Relaxed structures: Im-3m Li(110) on Pnma NiSi(011)

16 cells of Li(110) on 4 of NiSi(011), with [1-17] along [21-1]; the film is strained by +0.6% and −3.5% in the plane and +0.9% along its normal. The learned potential PET-MAD placed the film on the substrate, for up to three pairs of terminations. DFT then relaxed up to 6 Å on each side of the interface, with the rest of the substrate held and the rest of the film rigid, and the same atoms of each slab alone.

The interface (Li80Ni80Si80), relaxed in r2SCAN+rVV10:
240
Lattice="10.218 6.486 0 -10.218 6.486 0 0 0 38.4" pbc="T T F"
Si 0.875 1.439 7.074
Si -3.428 4.678 7.066
Si 1.681 4.678 7.066
Si 6.79 4.678 7.066
Si -4.234 7.925 7.074
Si 0.875 7.925 7.074
Si 5.984 7.925 7.074
Si 1.681 11.164 7.066
Ni -5.11 3.39 7.796
Ni -0.001 3.39 7.796
Ni 5.108 3.39 7.796
Ni -7.664 6.631 7.797
Ni -2.555 6.631 7.797
Ni 2.554 6.631 7.797
Ni 7.663 6.631 7.797
Ni -0.001 9.876 7.796
Ni -2.623 2.756 8.043
Ni 2.486 2.756 8.043
Ni -5.039 5.998 8.037
Ni 0.07 5.998 8.037
Ni 5.178 5.998 8.037
Ni -2.623 9.242 8.043
Ni 2.486 9.242 8.043
Ni 0.07 12.484 8.037
Si -0.932 1.446 8.719
Si -6.731 4.692 8.716
Si -1.622 4.692 8.716
Si 3.487 4.692 8.716
Si -6.041 7.932 8.719
Si -0.932 7.932 8.719
Si 4.177 7.932 8.719
Si -1.622 11.178 8.716
Si -4.172 2.918 9.781
Si 0.937 2.918 9.781
Si -8.6 6.159 9.78
Si -3.492 6.159 9.78
Si 1.617 6.159 9.78
Si 6.726 6.159 9.78
Si -4.172 9.404 9.781
Si 0.937 9.404 9.781
Ni -2.502 1.607 10.514
Ni -5.161 4.851 10.515
Ni -0.052 4.851 10.515
Ni 5.057 4.851 10.515
Ni -7.611 8.094 10.514
Ni -2.502 8.094 10.514
Ni 2.607 8.094 10.514
Ni -0.052 11.337 10.515
Ni 0.027 1.036 10.841
Ni -2.58 4.28 10.845
Ni 2.529 4.28 10.845
Ni -5.082 7.522 10.841
Ni 0.027 7.522 10.841
Ni 5.136 7.522 10.841
Ni -2.58 10.766 10.845
Ni 2.529 10.766 10.845
Si -0.921 2.966 11.626
Si 4.188 2.966 11.626
Si -6.741 6.21 11.624
Si -1.632 6.21 11.624
Si 3.477 6.21 11.624
Si 8.586 6.21 11.624
Si -0.921 9.451 11.626
Si 4.188 9.451 11.626
Si 1.64 1.331 12.567
Si -4.195 4.574 12.567
Si 0.914 4.574 12.567
Si 6.023 4.574 12.567
Si -3.469 7.817 12.567
Si 1.64 7.817 12.567
Si 6.749 7.817 12.567
Si 0.914 11.06 12.567
Ni -0.041 0.033 13.344
Ni -2.513 3.276 13.344
Ni 2.595 3.276 13.344
Ni -5.15 6.519 13.344
Ni -0.041 6.519 13.344
Ni 5.068 6.519 13.344
Ni -2.513 9.762 13.344
Ni 2.595 9.762 13.344
Ni 0.041 2.69 13.694
Ni -7.704 5.933 13.694
Ni -2.595 5.933 13.694
Ni 2.513 5.933 13.694
Ni 7.622 5.933 13.694
Ni -5.068 9.176 13.694
Ni 0.041 9.176 13.694
Ni 5.15 9.176 13.694
Si -1.64 1.392 14.47
Si -6.023 4.635 14.47
Si -0.914 4.635 14.47
Si 4.195 4.635 14.47
Si -6.749 7.878 14.47
Si -1.64 7.878 14.47
Si 3.469 7.878 14.47
Si -0.914 11.121 14.47
Si -3.472 2.997 15.429
Si 1.635 2.993 15.426
Si -9.299 6.238 15.428
Si -4.19 6.236 15.429
Si 0.919 6.238 15.426
Si 6.027 6.24 15.425
Si -3.474 9.479 15.425
Si 1.639 9.483 15.428
Ni -0.035 1.684 16.2
Ni -7.629 4.929 16.204
Ni -2.522 4.929 16.21
Ni 2.587 4.929 16.197
Ni 7.696 4.929 16.193
Ni -5.142 8.171 16.202
Ni -0.031 8.174 16.198
Ni 5.076 8.173 16.2
Ni -5.06 4.346 16.54
Ni 0.048 4.345 16.534
Ni 5.159 4.349 16.532
Ni -7.713 7.59 16.537
Ni -2.603 7.591 16.535
Ni 2.505 7.592 16.535
Ni 7.611 7.592 16.538
Ni 0.051 10.836 16.537
Si -1.614 3.034 17.301
Si 3.493 3.038 17.286
Si -6.049 6.276 17.299
Si -0.933 6.28 17.288
Si 4.169 6.282 17.29
Si 9.27 6.278 17.295
Si -1.613 9.524 17.285
Si 3.499 9.52 17.302
Si 0.913 1.298 18.337
Si 1.637 4.542 18.333
Si 6.75 4.55 18.328
Si -4.195 7.776 18.335
Si 0.918 7.79 18.336
Si 6.022 7.797 18.345
Si 1.642 11.03 18.341
Si -3.473 4.536 18.35
Ni -0.056 3.233 19.029
Ni 5.056 3.23 19.003
Ni -7.605 6.479 19.022
Ni -2.49 6.472 19.008
Ni 2.612 6.475 19.025
Ni 7.716 6.48 19.04
Ni -0.06 9.72 19.019
Ni 5.045 9.725 19.05
Ni -2.566 2.622 19.29
Ni 2.54 2.616 19.27
Ni -5.092 5.862 19.289
Ni 0.019 5.87 19.276
Ni 5.125 5.87 19.271
Ni -2.575 9.107 19.264
Ni 2.535 9.115 19.284
Ni 0.013 12.347 19.274
Si -0.901 1.32 20.089
Si -6.766 4.582 20.112
Si -1.637 4.573 20.097
Si 3.478 4.556 20.066
Si -6.016 7.814 20.089
Si -0.918 7.816 20.083
Si 4.189 7.812 20.095
Si -1.648 11.046 20.081
Li 1.15 4.338 21.099
Li 6.208 4.307 21.099
Li -3.646 7.529 21.108
Li 1.424 7.574 21.109
Li 1.082 10.784 21.149
Li 1.453 1.029 21.164
Li -3.959 4.29 21.174
Li 6.514 7.577 21.159
Li 3.918 6.121 21.942
Li 9.001 6.144 21.944
Li -1.311 2.905 21.958
Li 3.679 2.912 21.968
Li -6.156 6.158 21.969
Li -1.068 6.156 21.961
Li -1.479 9.384 21.969
Li 3.66 9.391 21.967
Li 6.84 5.582 24.044
Li 0.866 3.294 24.139
Li -7.826 5.113 24.054
Li 1.337 6.057 24.096
Li -4.178 6.518 24.145
Li 1.661 8.851 24.148
Li -3.904 9.285 24.09
Li 0.102 0.648 24.197
Li -2.674 1.847 24.279
Li -5.056 3.852 24.291
Li -1.865 4.693 24.253
Li 4.442 7.539 24.271
Li -0.692 10.768 24.349
Li 3.849 4.493 24.368
Li -1.261 7.739 24.355
Li -6.931 7.893 24.361
Li 1.602 1.037 26.682
Li -0.952 2.659 26.682
Li 2.241 3.875 26.682
Li -3.507 4.28 26.682
Li 5.434 5.091 26.682
Li -0.314 5.497 26.682
Li -6.061 5.902 26.682
Li 8.627 6.307 26.682
Li 2.879 6.713 26.682
Li -2.868 7.118 26.682
Li 6.073 7.929 26.682
Li 0.325 8.334 26.682
Li -5.423 8.739 26.682
Li 3.518 9.55 26.682
Li -2.23 9.956 26.682
Li 0.964 11.172 26.682
Li 0.01 0.422 29.112
Li -2.544 2.043 29.112
Li 0.649 3.259 29.112
Li -5.099 3.665 29.112
Li 3.842 4.476 29.112
Li -1.906 4.881 29.112
Li -7.653 5.286 29.112
Li 7.035 5.692 29.112
Li 1.288 6.097 29.112
Li -4.46 6.502 29.112
Li 4.481 7.313 29.112
Li -1.267 7.718 29.112
Li -7.014 8.124 29.112
Li 1.926 8.935 29.112
Li -3.821 9.34 29.112
Li -0.628 10.556 29.112
Li 1.604 1.04 31.488
Li -0.951 2.662 31.488
Li 2.243 3.878 31.488
Li -3.505 4.283 31.488
Li 5.436 5.094 31.488
Li -0.312 5.499 31.488
Li -6.059 5.905 31.488
Li 8.629 6.31 31.488
Li 2.881 6.715 31.488
Li -2.866 7.121 31.488
Li 6.074 7.931 31.488
Li 0.327 8.337 31.488
Li -5.421 8.742 31.488
Li 3.52 9.553 31.488
Li -2.228 9.958 31.488
Li 0.965 11.175 31.488

The strained slab of Im-3m Li(110) alone (Li80), relaxed in r2SCAN+rVV10:
80
Lattice="10.218 6.486 0 -10.218 6.486 0 0 0 23.04" pbc="T T F"
Li 1.607 1.035 6.718
Li -0.948 2.656 6.718
Li 2.245 3.873 6.718
Li -3.502 4.278 6.718
Li 5.438 5.089 6.717
Li -0.309 5.494 6.718
Li -6.057 5.899 6.717
Li 8.632 6.305 6.718
Li 2.884 6.71 6.718
Li -2.864 7.116 6.718
Li 6.077 7.926 6.718
Li 0.33 8.332 6.718
Li -5.418 8.737 6.717
Li 3.523 9.548 6.717
Li -2.225 9.953 6.718
Li 0.968 11.169 6.717
Li 0.012 0.42 9.091
Li -2.542 2.041 9.091
Li 0.651 3.257 9.091
Li -5.097 3.663 9.091
Li 3.844 4.473 9.091
Li -1.903 4.879 9.091
Li -7.651 5.284 9.091
Li 7.037 5.69 9.091
Li 1.29 6.095 9.091
Li -4.458 6.5 9.091
Li 4.483 7.311 9.091
Li -1.265 7.716 9.091
Li -7.012 8.122 9.091
Li 1.928 8.933 9.091
Li -3.819 9.338 9.091
Li -0.626 10.554 9.091
Li 1.605 1.031 11.517
Li -0.949 2.652 11.517
Li 2.244 3.869 11.517
Li -3.504 4.274 11.517
Li 5.437 5.085 11.517
Li -0.31 5.49 11.517
Li -6.058 5.895 11.517
Li 8.63 6.301 11.517
Li 2.883 6.706 11.517
Li -2.865 7.112 11.517
Li 6.076 7.922 11.517
Li 0.328 8.328 11.517
Li -5.42 8.733 11.517
Li 3.521 9.544 11.517
Li -2.226 9.949 11.517
Li 0.967 11.165 11.517
Li 0.014 0.415 13.947
Li -2.541 2.037 13.947
Li 0.652 3.253 13.947
Li -5.096 3.658 13.947
Li 3.845 4.469 13.947
Li -1.902 4.875 13.947
Li -7.65 5.28 13.947
Li 7.038 5.685 13.947
Li 1.291 6.091 13.947
Li -4.457 6.496 13.947
Li 4.484 7.307 13.947
Li -1.264 7.712 13.947
Li -7.011 8.117 13.947
Li 1.929 8.928 13.947
Li -3.818 9.334 13.947
Li -0.625 10.55 13.947
Li 1.607 1.034 16.322
Li -0.947 2.655 16.322
Li 2.246 3.871 16.322
Li -3.502 4.277 16.322
Li 5.439 5.087 16.322
Li -0.309 5.493 16.322
Li -6.056 5.898 16.322
Li 8.632 6.304 16.322
Li 2.884 6.709 16.322
Li -2.863 7.114 16.322
Li 6.077 7.925 16.322
Li 0.33 8.331 16.322
Li -5.418 8.736 16.322
Li 3.523 9.547 16.322
Li -2.225 9.952 16.322
Li 0.969 11.168 16.322
